Relaxed structures: amorphous SiO2/HfO2 with an oxide layer of 50% Ba and 50% Ge

Each slab has the added oxide between SiO2 below and HfO2 above. Learned potentials melted, quenched and relaxed it. DFT then relaxed only its middle, for up to 12 steps.

A slab (Ba4Ge4Hf24O108Si24), relaxed in r2SCAN:
164
Lattice="10.5 0 0 0 10.5 0 0 0 29" pbc="T T F"
O 1.267 0.123 5.032
O 0.49 7.967 5.136
O 6.557 0.323 5.226
O 2.345 2.781 5.204
O 3.813 0.568 5.344
O 9.202 10.196 5.273
O 9.549 5.747 5.524
O 5.148 8.707 5.633
Si 0.176 9.542 5.604
Si 2.338 1.19 5.661
O 1.743 5.409 5.689
O 7.135 4.186 5.85
O 4.388 4.452 5.917
Si 0.481 6.482 5.922
O 7.004 6.656 5.945
Si 5.132 10.328 5.889
Si 2.765 4.144 6.059
Si 8.097 5.47 6.225
Si 7.849 10.387 6.157
Si 6.256 7.944 6.564
Si 5.749 4.013 6.74
O 7.51 8.94 6.828
O 1.971 1.234 7.245
O 0.181 9.492 7.218
O 5.652 2.505 7.294
O 7.8 0.941 7.419
O 5.297 0.058 7.515
O 0.517 6.892 7.496
O 2.685 3.723 7.629
O 8.501 5.274 7.801
O 5.387 7.601 7.895
Si 6.307 1.23 8.066
O 5.978 4.854 8.131
Si 0.326 8.301 8.286
Si 2.272 2.344 8.374
Si 7.339 5.277 8.961
O 1.648 8.77 9.098
O 0.973 2.863 9.235
O 9.609 8.027 9.317
O 3.325 1.849 9.513
Si 5.305 7.362 9.469
O 6.437 1.334 9.669
O 4.046 6.293 9.792
O 6.756 6.551 9.781
O 7.791 4.229 10.129
O 5.115 8.631 10.348
O 8.183 9.914 10.289
Si 1.156 3.535 10.712
O 2.083 4.894 10.735
Si 9.29 8.834 10.695
Si 1.691 9.074 10.689
Si 7.438 0.734 10.876
O 8.592 1.905 10.979
Si 2.935 6.272 10.988
Si 3.09 1.353 11.11
O 2.626 10.298 11.108
Ba 5.174 3.907 11.218
O 0.194 9.496 11.163
Si 8.687 3.468 11.287
O 10.211 3.982 11.267
O 2.09 7.61 11.287
O 1.844 2.363 11.608
O 8.792 7.858 11.902
O 4.349 1.656 11.984
O 6.81 0.426 12.281
O 3.838 6.089 12.324
Ba 5.931 8.283 12.583
O 8.049 3.743 12.762
O 6.366 5.685 12.832
Si 9.231 7.608 13.476
O 0.325 7.837 13.581
Si 7.532 5.051 13.688
O 4.087 3.732 13.849
O 8.793 6.096 13.885
Ge 3.768 5.399 13.965
Ba 5.985 1.699 14.325
O 8.362 8.727 14.284
O 2.089 5.798 14.415
O 3.136 8.509 14.405
Ge 1.695 7.494 14.615
O 7.029 4.42 15.123
O 5.929 9.186 15.071
O 4.733 6.258 15.154
O 3.982 0.526 15.424
Ba 2.137 2.206 15.376
Ge 4.208 9.35 15.621
Si 7.483 9.06 15.657
O 0.802 0.126 15.764
O 1.058 7.69 16.227
O 7.855 0.022 16.273
Hf 5.585 5.061 16.467
O 7.678 7.731 16.549
O 4.283 3.649 16.804
Ge 0.663 9.325 16.796
O 4.163 8.6 17.166
O 9.719 9.227 17.847
O 1.842 2.649 18.048
O 6.908 5.423 18.038
O 9.565 2.359 18.058
O 4.398 5.911 18.097
Hf 8.309 0.63 18.242
O 7.021 2.325 18.184
O 1.776 9.196 18.21
O 9.461 5.749 18.261
O 1.865 5.834 18.263
Hf 8.398 7.542 18.434
Hf 3.065 4.16 18.459
Hf 3.092 7.533 18.493
Hf 8.474 3.977 18.64
O 7.218 9.337 18.555
O 4.714 0.592 19.433
Hf 0.628 2.242 19.624
O 9.81 0.508 19.678
O 4.646 3.914 19.726
Hf 5.759 5.793 19.732
Hf 5.794 2.21 19.788
Hf 0.456 5.828 19.761
O 4.639 7.727 19.802
Hf 0.547 9.417 19.823
Hf 5.734 9.469 19.809
O 9.907 7.649 19.884
O 9.929 3.994 20.019
O 7.191 7.272 20.101
O 7.175 0.662 20.239
O 1.933 4.085 20.221
O 7.171 4.084 20.23
O 1.933 7.558 20.228
O 1.763 0.586 20.269
O 0.749 2.308 21.867
O 5.996 2.313 21.873
O 0.741 5.811 21.871
O 5.993 5.807 21.858
O 0.743 9.302 21.873
O 5.996 9.303 21.866
O 3.273 2.306 22.066
O 8.522 2.31 22.061
O 3.267 5.807 22.06
O 8.52 5.81 22.07
O 3.27 9.305 22.061
O 8.521 9.311 22.074
Hf 2.158 0.556 22.352
Hf 7.409 0.56 22.357
Hf 2.157 4.056 22.35
Hf 7.406 4.06 22.351
Hf 2.152 7.557 22.355
Hf 7.408 7.559 22.351
Hf 9.993 2.309 23.45
Hf 4.743 5.806 23.443
Hf 4.742 9.304 23.448
Hf 4.742 2.307 23.456
Hf 9.991 5.809 23.459
Hf 9.994 9.308 23.46
O 0.786 0.559 23.823
O 6.035 0.556 23.824
O 0.786 4.06 23.823
O 6.036 4.064 23.823
O 0.785 7.559 23.833
O 6.035 7.553 23.819
O 3.595 0.555 23.879
O 8.847 0.565 23.885
O 3.595 4.058 23.877
O 8.844 4.057 23.88
O 3.595 7.557 23.875
O 8.843 7.56 23.885

A slab (Ba4Ge4Hf24O108Si24), relaxed in r2SCAN:
164
Lattice="10.5 0 0 0 10.5 0 0 0 30" pbc="T T F"
O 7.506 3.908 5.404
O 5.923 6.235 5.594
O 10.264 2.8 5.681
Si 8.931 3.667 6.19
O 4.933 3.802 6.237
Si 6.281 4.722 6.165
O 3.517 6.931 6.223
O 5.306 8.948 6.236
O 1.143 0.468 6.312
O 2.437 2.69 6.318
O 4.754 1.205 6.529
O 9.44 5.187 6.5
Si 5.055 7.336 6.459
Si 0.943 2.064 6.597
O 1.452 8.335 6.718
Si 3.985 2.627 6.866
O 1.377 5.684 7.043
Si 2.263 7.018 7.226
Si 4.836 10.209 7.194
Si 1.723 9.815 7.296
O 8.547 2.899 7.573
O 3.308 9.922 7.622
O 6.855 5.044 7.654
Si 10.419 5.594 7.721
O 5.298 7.05 8.047
O 0.447 2.175 8.166
O 3.798 2.827 8.471
O 10.167 6.987 8.498
O 5.816 10.239 8.5
Si 6.586 6.3 8.639
O 7.691 7.498 8.704
O 1.031 9.946 8.718
Si 9.658 3 8.752
O 2.628 7.058 8.806
O 10.247 4.505 8.904
Si 4.196 7.152 9.44
Si 9.124 7.602 9.602
O 9.444 9.132 9.886
Si 3.486 2.308 9.984
O 5.444 6.127 9.972
O 4.261 8.632 9.957
Si 5.086 10.066 9.979
O 4.089 0.802 10.151
O 1.91 2.277 10.179
O 9.553 2.401 10.219
Si 0.511 9.593 10.245
Si 0.538 2.056 11.014
O 4.124 3.355 11.016
O 8.964 6.762 10.968
O 1.279 8.51 11.077
O 0.371 0.442 11.173
O 6.077 9.774 11.199
O 6.412 2.338 11.992
O 0.511 2.941 12.295
Si 5.147 3.192 12.303
Si 9.046 6.685 12.629
O 5.439 4.753 12.768
Si 5.688 9.757 12.785
O 4.337 0.111 12.955
O 8.024 5.45 12.962
Ba 8.668 2.12 13.208
O 10.457 6.498 13.325
O 8.335 8.027 13.277
O 5.319 8.312 13.437
O 4.164 2.651 13.535
O 7.044 10.291 13.476
Ba 1.421 8.856 13.671
Si 6.663 5.09 13.77
Ba 1.853 4.573 13.877
O 2.205 0.96 14.132
Si 3.832 1.16 14.109
Si 8.127 9.323 14.222
O 9.498 10.124 14.474
O 7.039 3.768 14.611
O 3.592 6.669 14.7
O 6.275 6.303 14.764
Si 5.038 7.369 14.751
O 0.049 2.877 15.001
O 4.558 0.745 15.485
Ge 1.273 1.807 15.473
O 7.557 9.118 15.733
O 7.876 1.532 15.875
O 2.629 2.642 16.17
Ge 7.113 3.052 16.238
O 1.52 5.686 16.238
O 4.985 8.092 16.218
O 1.9 8.493 16.331
O 0.717 0.457 16.413
Ba 9.622 6.196 16.352
Hf 9.229 0.118 16.608
Hf 2.931 6.807 16.779
O 5.512 3.169 16.938
O 8.274 4.026 17.075
Hf 4.038 1.709 17.248
O 9.737 8.751 17.262
Hf 6.224 9.354 17.292
O 7.792 0.022 18.106
Hf 1.366 9.346 18.069
O 5.432 0.446 18.156
O 2.738 0.421 18.334
O 3.818 5.508 18.323
O 2.643 7.803 18.638
O 6.998 8.161 18.63
O 10.246 0.193 18.675
O 6.469 5.367 18.694
O 9.685 5.619 18.92
O 3.862 2.811 19.002
Ge 5.02 4.237 19.005
Hf 8.194 4.163 19.123
Hf 8.871 9.057 19.231
O 6.349 3.005 19.515
O 0.241 8.203 19.589
O 8.716 2.36 19.726
Hf 6.636 1.07 19.924
Hf 3.289 6.561 20.119
Hf 2.955 1.304 20.227
O 1.374 2.559 20.195
Hf 6.624 6.744 20.236
Hf 10.355 1.401 20.3
Ge 10.227 6.618 20.323
O 4.884 7.684 20.372
O 8.551 7.54 20.532
O 4.765 5.073 20.634
O 1.329 5.837 20.644
O 1.435 -0.001 20.71
O 4.874 0.457 20.679
O 8.281 10.42 20.667
O 8.029 5.131 20.808
O 3.091 1.217 22.338
O 6.591 1.221 22.338
O 10.092 1.216 22.34
O 3.09 6.465 22.322
O 6.587 6.469 22.322
O 10.094 6.465 22.326
O 3.091 3.935 22.523
O 6.592 3.94 22.525
O 10.095 3.936 22.521
O 3.09 9.19 22.53
O 6.592 9.194 22.533
O 10.09 9.19 22.529
Hf 1.343 5.052 22.804
Hf 4.841 5.051 22.804
Hf 8.344 5.052 22.802
Hf 1.341 10.304 22.821
Hf 4.841 10.304 22.82
Hf 8.342 10.306 22.823
Hf 3.091 2.467 23.921
Hf 6.593 2.47 23.92
Hf 10.093 2.47 23.92
Hf 3.09 7.711 23.911
Hf 6.59 7.712 23.911
Hf 10.091 7.713 23.913
O 1.344 1.17 24.297
O 4.842 1.17 24.296
O 8.342 1.172 24.297
O 1.341 3.614 24.339
O 4.84 3.613 24.337
O 8.345 3.615 24.335
O 1.344 6.416 24.281
O 4.839 6.415 24.279
O 8.339 6.417 24.275
O 1.339 8.857 24.343
O 4.839 8.856 24.341
O 8.341 8.858 24.344

A slab (Ba4Ge4Hf24O108Si24), relaxed in r2SCAN:
164
Lattice="10.5 0 0 0 10.5 0 0 0 29" pbc="T T F"
O 0.204 5.249 5.03
O 2.096 7.242 5.163
O 9.776 2.42 5.285
O 7.091 1.838 5.431
O 10 7.893 5.386
O 7.37 8.236 5.368
O 4.869 7.239 5.499
O 8.949 10.359 5.494
Si 0.604 6.722 5.651
Si 8.625 1.405 5.917
Si 10.411 3.842 5.867
O 4.255 3.054 6.035
Si 3.409 7.758 6.008
Si 8.78 8.806 5.967
O 3.461 9.398 6.032
Si 6.324 7.329 6.221
Si 5.748 2.313 6.318
O 1.421 3.504 6.45
O 7.015 5.874 6.41
O 5.224 0.851 6.839
O 9.135 4.276 6.78
O 2.651 1.291 7.026
Si 2.862 2.906 6.957
Si 3.783 0.12 7.064
O 6.499 3.457 7.19
Si 7.624 4.631 7.234
O 0.657 6.54 7.268
O 3.221 7.095 7.486
O 8.755 1.414 7.56
O 8.639 8.682 7.615
O 6.136 8.044 7.684
Si 1.826 6.92 8.309
O 3.176 3.6 8.415
O 3.758 9.966 8.525
Si 7.291 8.768 8.575
O 7.843 4.937 8.798
O 7.026 10.352 8.822
Si 8.171 0.973 9.02
O 1.63 8.389 9.085
O 1.867 5.729 9.38
O 7.448 2.293 9.625
Si 2.696 9.495 9.67
Si 2.649 4.169 9.868
Si 7.701 3.842 9.99
O 9.174 0.33 10.092
O 7.639 8.147 10.052
O 2.186 0.419 10.301
O 1.158 3.58 10.311
O 3.518 2.818 10.561
O 5.612 6.758 10.618
O 9.076 3.875 10.831
O 6.329 4.222 10.789
O 3.664 5.123 10.818
O 3.507 8.766 10.897
Si 3.125 1.443 11.176
Si 5.177 5.323 11.2
Si 6.664 7.763 11.294
O 4.573 0.638 11.415
Si 0.022 3.252 11.391
Si 9.857 0.163 11.6
Ba 10.444 6.915 11.625
O 10.459 1.686 11.744
O 0.25 9.359 11.668
O 5.897 8.989 12.001
Si 4.413 9.609 11.953
O 7.484 6.992 12.478
O 2.621 1.745 12.694
O 0.275 4.15 12.702
O 8.759 0.005 12.846
O 5.395 5.367 12.831
Ba 6.16 2.452 13.034
O 3.647 9.738 13.386
O 7.843 4.62 13.501
Si 6.836 5.838 13.509
O 8.641 2.275 13.929
Ge 3.11 0.85 14.11
O 10.35 6.29 14.243
Si 8.505 0.71 14.315
Hf 9.648 3.939 14.343
O 6.968 0.536 14.732
O 4.502 1.55 14.845
O 1.621 0.445 14.869
O 6.459 6.268 14.999
Ba 2.515 8.262 15.316
O 5.548 8.8 15.374
O 0.222 2.739 15.508
O 9.486 0.225 15.563
Ge 9.657 6.575 15.8
O 8.408 7.88 15.92
O 9.068 4.958 16.108
Ge 6.6 7.664 16.074
Hf 5.555 0.198 16.234
Ge 0.546 1.082 16.178
O 3.663 10.148 16.537
O 0.214 7.347 16.954
O 8.219 2.513 17.11
O 0.829 9.998 17.131
Hf 9.368 9.235 17.43
O 7.238 9.749 17.468
O 1.042 4.575 17.581
O 6.152 7.259 17.686
O 0.72 2.007 17.789
Hf 9.694 3.673 17.765
O 2.711 7.911 17.785
O 5.777 1.412 17.858
Hf 1.69 6.332 18.335
Hf 2.793 9.826 18.393
O 3.155 1.345 18.505
O 3.294 5.204 18.485
Hf 2.522 3.287 18.637
Hf 7.71 1.459 18.742
O 9.356 0.197 18.785
O 9.014 5.267 18.835
Ba 5.822 4.893 19.023
O 8.829 8.121 18.97
O 4.609 9.612 19.219
Hf 6.48 8.623 19.25
O 9.236 2.646 19.488
Hf 4.897 1.396 19.747
Hf 0.264 1.292 19.755
O 4.08 3.167 19.866
O 6.62 2.628 20.012
O 0.826 6.659 20.042
O 1.518 10.213 20.038
O 1.341 3.025 20.15
O 6.863 10.396 20.113
Hf 9.235 6.587 20.154
O 7.03 6.845 20.218
O 0.077 1.393 21.812
O 5.325 1.391 21.814
O 0.076 4.891 21.81
O 5.325 4.892 21.815
O 0.075 8.397 21.811
O 5.326 8.391 21.811
O 2.605 1.396 22.007
O 7.855 1.389 22.012
O 2.604 4.895 22.009
O 7.852 4.888 22.009
O 2.603 8.397 22.004
O 7.854 8.393 22.01
Hf 1.49 3.145 22.295
Hf 6.739 3.139 22.298
Hf 1.49 6.646 22.292
Hf 6.74 6.64 22.297
Hf 1.487 10.146 22.293
Hf 6.739 10.141 22.298
Hf 4.073 1.393 23.398
Hf 9.327 1.39 23.4
Hf 4.076 4.893 23.4
Hf 9.327 4.89 23.396
Hf 4.074 8.394 23.395
Hf 9.326 8.393 23.398
O 0.121 3.144 23.768
O 2.928 3.145 23.824
O 5.37 3.141 23.772
O 8.18 3.142 23.825
O 0.122 6.645 23.765
O 2.93 6.646 23.819
O 5.372 6.645 23.771
O 8.182 6.64 23.82
O 0.118 10.146 23.768
O 2.923 10.145 23.823
O 5.364 10.141 23.766
O 8.175 10.142 23.831

A slab (Ba4Ge4Hf24O108Si24), relaxed in r2SCAN:
164
Lattice="10.5 0 0 0 10.5 0 0 0 29" pbc="T T F"
O 7.592 0.254 5.033
O 5.003 0.852 5.024
O 8.409 8.034 5.039
O 2.281 0.068 5.31
O 10.147 10.115 5.259
O 7.334 5.437 5.411
O 4.732 4.597 5.473
O 6.743 2.852 5.579
Si 8.635 9.6 5.561
Si 6.46 1.243 5.694
O 2.041 4.934 5.747
Si 3.574 0.929 5.822
O 3.147 2.494 5.777
O 9.927 5.965 5.844
Si 8.407 6.592 5.869
Si 6.264 4.363 6.029
Si 3.355 4.049 6.162
Si 0.918 10.482 6.208
Si 0.693 5.272 6.615
O 0.814 1.424 6.93
O 8.428 9.501 7.17
O 3.861 0.274 7.298
O 6.341 0.931 7.286
O 0.218 3.897 7.279
O 7.872 6.981 7.361
O 0.94 9.397 7.412
O 5.873 8.886 7.477
O 6.105 4.55 7.66
O 3.555 4.084 7.787
O 1.153 6.205 7.842
Si 7.405 8.448 7.866
Si 5.293 10.36 7.938
Si 0.314 2.493 8.021
O 9.287 2.164 8.414
Si 4.897 4.13 8.701
Si 0.574 9.553 9.03
Si 1.034 6.691 9.336
O 1.178 2.617 9.396
O 9.696 10.355 9.435
O 0.19 8.056 9.51
O 7.347 8.524 9.508
O 5.301 10.263 9.536
O 5.297 2.847 9.636
O 4.71 5.378 9.655
Si 9.002 1.308 9.767
O 2.508 6.934 9.895
O 1.835 10.109 9.889
O 0.213 5.557 10.073
O 7.455 1.428 10.216
O 4.875 7.809 10.324
Si 5.967 8.958 10.281
Si 3.94 6.516 10.445
Si 6.229 2.307 10.889
O 9.843 1.826 11.049
Si 0.837 2.468 11.005
O 8.722 4.976 11.489
Si 2.113 10.403 11.515
Si 10.325 5.23 11.59
O 1.984 1.552 11.661
O 6.69 3.55 11.804
O 6.285 9.424 11.797
O 0.69 3.843 11.858
O 5.474 1.381 11.981
O 3.766 5.952 11.951
O 3.654 10.058 11.967
O 6.392 6.143 12.223
Si 7.412 4.862 12.421
O 1.07 9.671 12.426
Si 5.138 10.39 12.511
Ba 9.432 8.586 12.554
O 0.1 6.268 12.744
Si 4.954 6.224 13.004
O 4.604 7.667 13.604
O 7.827 4.933 13.977
O 5.309 10.138 14.123
O 5.071 5.124 14.187
O 10.331 1.808 14.366
Ba 0.03 4.365 14.612
O 4.671 2.496 14.938
Ge 5.314 8.529 14.945
O 9.346 9.544 14.932
O 7.519 1.166 15.077
Ge 9.258 0.755 15.214
O 2.412 3.903 15.222
Ge 4.087 4.143 15.326
O 6.691 7.557 15.443
Ba 2.129 1.204 15.497
Ge 6.162 1.985 15.806
Hf 7.018 5.474 15.83
O 6.749 3.585 16.147
O 4.181 8.637 16.247
O 8.993 5.398 16.4
O 4.641 5.143 16.689
O 9.972 0.947 16.858
O 5.365 1.016 17.008
Ba 9.099 8.315 17.223
O 7.258 6.006 18.003
O 2.535 2.478 18.058
O 2.554 6.675 18.205
Hf 3.782 8.413 18.163
O 2.644 10.179 18.16
Hf 8.964 4.775 18.338
O 8.013 10.343 18.327
O 7.821 2.992 18.398
Hf 4.191 1.247 18.617
Hf 9.179 1.493 18.611
O 4.893 3.21 18.613
O 10.387 3.34 18.618
Hf 4.072 5.101 18.675
O 4.991 6.961 18.907
O 5.101 9.674 18.972
O 10.209 6.082 19.06
O 0.388 8.572 19.307
Hf 1.531 2.869 19.669
O 0.285 1.123 19.79
Hf 1.346 6.811 19.788
Hf 6.479 3.138 19.916
Hf 6.693 6.497 19.88
Hf 1.537 10.053 19.87
Hf 6.812 10.174 19.873
O 5.559 1.345 20.119
O 2.472 4.776 20.082
O 5.404 4.919 20.245
O 7.99 4.853 20.293
O 7.61 8.29 20.273
O 2.782 8.374 20.31
O 2.82 1.301 20.352
O 8.046 1.369 20.408
O 1.556 3.082 21.979
O 6.805 3.085 21.99
O 1.553 6.586 21.983
O 6.801 6.588 21.996
O 1.552 10.077 21.979
O 6.799 10.081 21.992
O 4.085 3.081 22.18
O 9.332 3.083 22.184
O 4.083 6.581 22.177
O 9.33 6.583 22.184
O 4.081 10.079 22.185
O 9.328 10.079 22.188
Hf 2.971 1.33 22.462
Hf 8.22 1.331 22.474
Hf 2.969 4.831 22.462
Hf 8.217 4.832 22.477
Hf 2.966 8.329 22.465
Hf 8.214 8.331 22.478
Hf 0.31 3.079 23.567
Hf 5.555 3.08 23.574
Hf 0.304 6.58 23.57
Hf 5.549 6.58 23.577
Hf 0.308 10.077 23.569
Hf 5.553 10.079 23.577
O 1.603 1.327 23.933
O 6.85 1.333 23.945
O 1.603 4.826 23.936
O 1.603 8.333 23.943
O 4.408 1.332 23.996
O 9.663 1.331 23.996
O 4.406 4.833 23.993
O 6.849 4.828 23.951
O 9.662 4.833 23.998
O 4.406 8.327 23.996
O 6.849 8.335 23.956
O 9.661 8.328 24

A slab (Ba4Ge4Hf24O108Si24), relaxed in r2SCAN:
164
Lattice="10.5 0 0 0 10.5 0 0 0 29" pbc="T T F"
O 1.678 7.81 5.07
O 2.26 10.498 5.303
O 1.025 2.388 5.513
O 9.948 6.637 5.535
O 1.518 5.007 5.568
O 4.038 8.484 5.722
O 7.526 5.428 5.841
Si 2.509 8.99 5.828
Si 1.042 6.544 5.851
Si 2.102 1.363 6.178
O 3.497 2.172 6.168
O 5.747 3.474 6.243
O 5.216 6.1 6.203
O 5.687 0.768 6.328
Si 0.705 3.779 6.287
O 9.637 4.157 6.261
Si 9.001 5.64 6.389
Si 6.244 4.941 6.689
Si 4.938 7.596 6.731
Si 4.978 2.168 6.782
O 6.199 8.6 7.003
O 2.074 9.091 7.381
O 1.365 6.654 7.45
Si 6.011 10.142 7.469
O 1.629 1.094 7.726
O 0.963 3.523 7.89
O 8.922 6.267 7.881
O 7.383 0.137 8.137
O 4.189 7.248 8.099
O 9.574 1.588 8.186
O 6.573 4.87 8.296
O 4.911 2.234 8.425
Si 1.471 7.997 8.376
Si 0.591 2.062 8.53
O 4.709 10.22 8.495
O 10.448 8.305 8.803
Si 8.236 1.189 9.005
Si 9.388 7.118 9.289
Si 4.535 1.018 9.448
O 7.451 2.513 9.416
Si 6.9 4.08 9.701
Si 3.939 7.367 9.682
O 2.369 7.879 9.717
O 3.048 1.14 10.034
O 8.26 8.102 9.968
O 0.739 2.233 10.119
O 8.641 0.321 10.336
O 3.939 5.929 10.378
O 5.474 3.807 10.481
O 4.821 8.43 10.478
O 7.975 4.712 10.637
O 10.206 6.467 10.59
O 5.452 0.633 10.719
Si 2.161 2.153 10.945
O 2.887 3.584 11.022
Si 8.273 9.357 11.007
Si 4.204 4.531 11.145
Si 5.307 9.651 11.487
O 6.869 9.366 11.752
Ba 8.682 2.581 12.087
O 1.729 1.378 12.245
Ba 1.887 9.056 12.197
Ge 10.223 6.083 12.344
O 9.315 9.363 12.273
O 4.474 4.786 12.697
O 4.346 9.688 12.727
O 9.985 4.481 12.817
O 1.327 6.508 13.083
O 9.291 7.141 13.427
Si 8.979 8.706 13.784
O 10.41 1.555 13.938
Si 1.572 1.365 13.995
O 6.176 6.248 14.006
Si 4.721 5.563 14.088
O 2.725 2.462 14.194
O 1.939 10.322 14.236
O 3.539 6.679 14.286
O 7.425 8.731 14.291
Si 1.998 6.213 14.613
O 9.797 9.544 14.893
O 1.931 4.671 15.099
Ge 6.882 7.32 15.19
O 4.653 4.541 15.331
Ba 4.146 9.952 15.321
Ba 9.837 4.248 15.458
Ge 9.986 0.696 15.573
Ge 3.322 3.355 15.6
O 1.334 7.088 15.769
O 8.585 1.681 15.92
O 1.069 1.47 15.965
O 4.54 2.023 15.992
O 8.24 6.603 15.982
O 5.641 7.854 16.299
O 2.754 3.241 17.357
O 10.036 0.328 17.61
O 3.11 8.335 17.613
O 6.518 0.472 17.707
O 6.662 3.057 17.704
O 10.159 5.574 17.73
O 3.135 5.806 17.716
O 3.131 0.597 17.846
O 10.082 2.893 17.815
O 10.129 8.126 17.755
Hf 4.941 1.838 17.898
O 6.583 5.952 17.949
Hf 1.404 7.092 17.867
Hf 1.338 1.758 18.011
Hf 8.275 1.826 17.987
Hf 8.54 6.839 17.97
Hf 4.758 6.988 17.959
O 8.088 8.513 19.068
Hf 3.033 4.464 19.233
O 5.001 8.533 19.235
Hf 10.082 9.547 19.21
Hf 3.114 9.654 19.224
O 4.736 3.318 19.293
Hf 10.133 4.304 19.329
Hf 6.575 4.42 19.266
Hf 6.572 9.802 19.333
O 1.385 8.525 19.427
O 1.422 3.212 19.525
O 8.321 3.278 19.524
O 1.237 0.498 19.653
O 8.355 0.527 19.683
O 4.852 0.557 19.741
O 1.353 5.801 19.667
O 4.766 5.808 19.742
O 8.437 5.77 19.73
O 3.086 4.634 21.39
O 6.588 4.634 21.391
O 10.088 4.636 21.393
O 3.087 9.884 21.379
O 6.585 9.887 21.38
O 10.088 9.89 21.378
O 3.087 1.911 21.574
O 6.587 1.911 21.577
O 10.087 1.915 21.575
O 3.087 7.158 21.585
O 6.588 7.159 21.583
O 10.088 7.161 21.573
Hf 1.336 0.796 21.861
Hf 4.836 0.795 21.859
Hf 8.337 0.797 21.86
Hf 1.336 6.044 21.874
Hf 4.837 6.044 21.875
Hf 8.338 6.043 21.875
Hf 3.087 3.377 22.969
Hf 6.587 3.377 22.971
Hf 10.087 3.377 22.973
Hf 3.087 8.633 22.966
Hf 6.588 8.633 22.966
Hf 10.088 8.631 22.96
O 1.338 4.67 23.346
O 4.836 4.67 23.344
O 8.336 4.67 23.348
O 1.336 9.922 23.332
O 4.835 9.924 23.333
O 8.334 9.923 23.329
O 1.337 2.227 23.392
O 4.835 2.228 23.39
O 8.337 2.228 23.394
O 1.333 7.483 23.395
O 4.838 7.483 23.398
O 8.341 7.484 23.395

A slab (Ba4Ge4Hf24O108Si24), relaxed in r2SCAN:
164
Lattice="10.5 0 0 0 10.5 0 0 0 30" pbc="T T F"
O 5.72 2.302 5.525
O 0.426 2.668 5.46
O 3.056 2.138 5.582
O 8.345 2.953 5.612
O 6.562 4.777 6.091
Si 6.883 3.196 6.22
Si 9.728 3.36 6.321
Si 4.426 1.811 6.373
Si 1.737 2.535 6.416
O 10.031 4.957 6.446
O 4.343 6.039 6.415
O 3.531 8.483 6.493
O 1.696 6.511 6.594
O 4.562 0.267 6.749
Si 3.181 6.99 6.995
Si 5.746 5.693 7.139
O 1.871 3.975 7.184
Si 0.891 5.282 7.286
O 1.403 1.349 7.492
O 6.633 6.939 7.628
Si 4.098 9.515 7.616
O 4.299 2.592 7.796
O 6.863 2.815 7.815
O 9.836 2.84 7.875
O 9.449 0.381 8.35
Si 0.095 1.511 8.447
O 5.412 4.876 8.501
O 5.341 8.984 8.505
Si 5.512 3.273 8.615
O 3.284 7.019 8.63
O 7.892 8.933 8.677
O 0.522 5.616 8.824
Si 6.588 8.017 8.832
O 2.936 9.624 8.768
Si 8.47 10.22 9.481
Si 2.833 8.236 9.647
O 1.274 7.937 9.943
O 0.478 1.694 9.982
O 7.32 0.764 10.105
O 5.529 2.75 10.11
Si 0.728 6.44 10.154
O 6.643 7.341 10.304
O 9.786 6.601 10.84
O 9.28 9.73 10.776
Si 6.324 1.671 11.008
O 3.634 8.16 11.018
O 1.705 5.548 11.14
O 2.489 1.155 11.488
Si 0.945 1.664 11.505
O 5.174 0.837 11.785
O 6.511 5.298 11.927
Si 6.683 6.922 11.879
O 0.664 3.217 12.022
O 7.014 2.646 12.154
Si 1.218 4.728 12.433
Si 9.687 6.977 12.409
Si 9.513 9.897 12.391
O 0.076 0.69 12.469
Si 3.698 0.696 12.476
O 5.612 7.844 12.634
Si 3.976 8.129 12.64
O 8.101 7.074 12.7
O 10.259 8.444 12.792
Si 6.35 4.003 12.851
O 4.768 3.843 13.071
O 10.497 5.662 13.1
O 3.694 9.711 13.06
O 8.216 10.146 13.25
O 2.262 4.26 13.581
O 3.277 7.158 13.644
O 3.517 1.728 13.723
Si 3.551 3.334 13.987
O 7.066 3.937 14.319
Ba 9.886 3.184 14.585
Ba 6.744 1.119 14.827
O 6.546 6.536 15.266
O 9.25 1.07 15.594
O 3.816 3.49 15.558
Ba 8.097 8.483 15.59
Ge 7.024 5.011 15.843
O 0.455 9.032 15.804
O 1.263 2.355 16.115
Ba 3.921 6.885 16.192
O 8.61 4.492 16.379
O 6.124 10.049 16.587
Hf 0.278 0.481 16.699
Ge 2.526 3.338 16.8
O 2.106 5.032 17.044
O 9.799 6.615 17.018
O 5.881 4.655 17.104
Ge 0.272 8.034 17.224
O 2.192 0.124 17.304
O 9.568 9.353 17.803
O 1.702 7.825 18.237
Hf 9.419 4.885 18.272
O 3.319 3.074 18.375
O 7.101 8.142 18.431
O 10.19 1.22 18.53
Hf 5.991 9.771 18.486
O 4.25 8.556 18.608
O 7.764 3.377 18.726
O 0.54 3.641 18.692
O 4.159 5.628 18.963
Hf 2.704 9.965 19.019
Hf 6.143 4.754 19.104
Hf 2.12 5.011 19.162
O 7.922 5.797 19.224
O 7.637 0.327 19.301
O 4.578 0.627 19.292
O 0.187 6.016 19.463
Ge 9.484 10.21 19.451
O 0.71 9.647 19.676
Hf 0.515 2.248 20.217
Hf 3.88 2.248 20.184
O 2.247 1.109 20.26
Hf 7.842 2.168 20.285
Hf 4.217 7.295 20.286
Hf 7.459 7.504 20.254
Hf 0.848 7.713 20.316
O 5.83 3.199 20.507
O 5.925 6.162 20.625
O 2.403 6.37 20.618
O 9.236 8.592 20.598
O 2.314 3.621 20.724
O 5.883 8.766 20.731
O 9.486 0.918 20.841
O 9.376 3.472 20.776
O 2.659 8.771 20.785
O 0.636 2.359 22.409
O 4.139 2.359 22.405
O 7.646 2.357 22.409
O 0.636 7.61 22.398
O 4.138 7.611 22.399
O 7.641 7.606 22.401
O 0.634 4.884 22.601
O 4.136 4.883 22.602
O 7.639 4.883 22.601
O 0.636 10.137 22.593
O 4.14 10.137 22.595
O 7.639 10.134 22.59
Hf 2.384 3.77 22.891
Hf 5.887 3.771 22.893
Hf 9.386 3.766 22.896
Hf 2.386 9.023 22.879
Hf 5.888 9.02 22.882
Hf 9.387 9.017 22.878
Hf 0.636 1.102 23.988
Hf 4.139 1.106 23.988
Hf 7.64 1.099 23.988
Hf 0.635 6.358 23.985
Hf 4.135 6.359 23.985
Hf 7.637 6.356 23.987
O 2.389 2.397 24.363
O 5.886 2.397 24.362
O 9.388 2.394 24.37
O 2.384 5.209 24.415
O 5.886 5.211 24.415
O 9.384 5.207 24.418
O 9.387 7.649 24.357
O 2.384 7.65 24.351
O 5.883 7.651 24.357
O 2.387 10.455 24.407
O 5.891 10.455 24.411
O 9.385 10.45 24.409
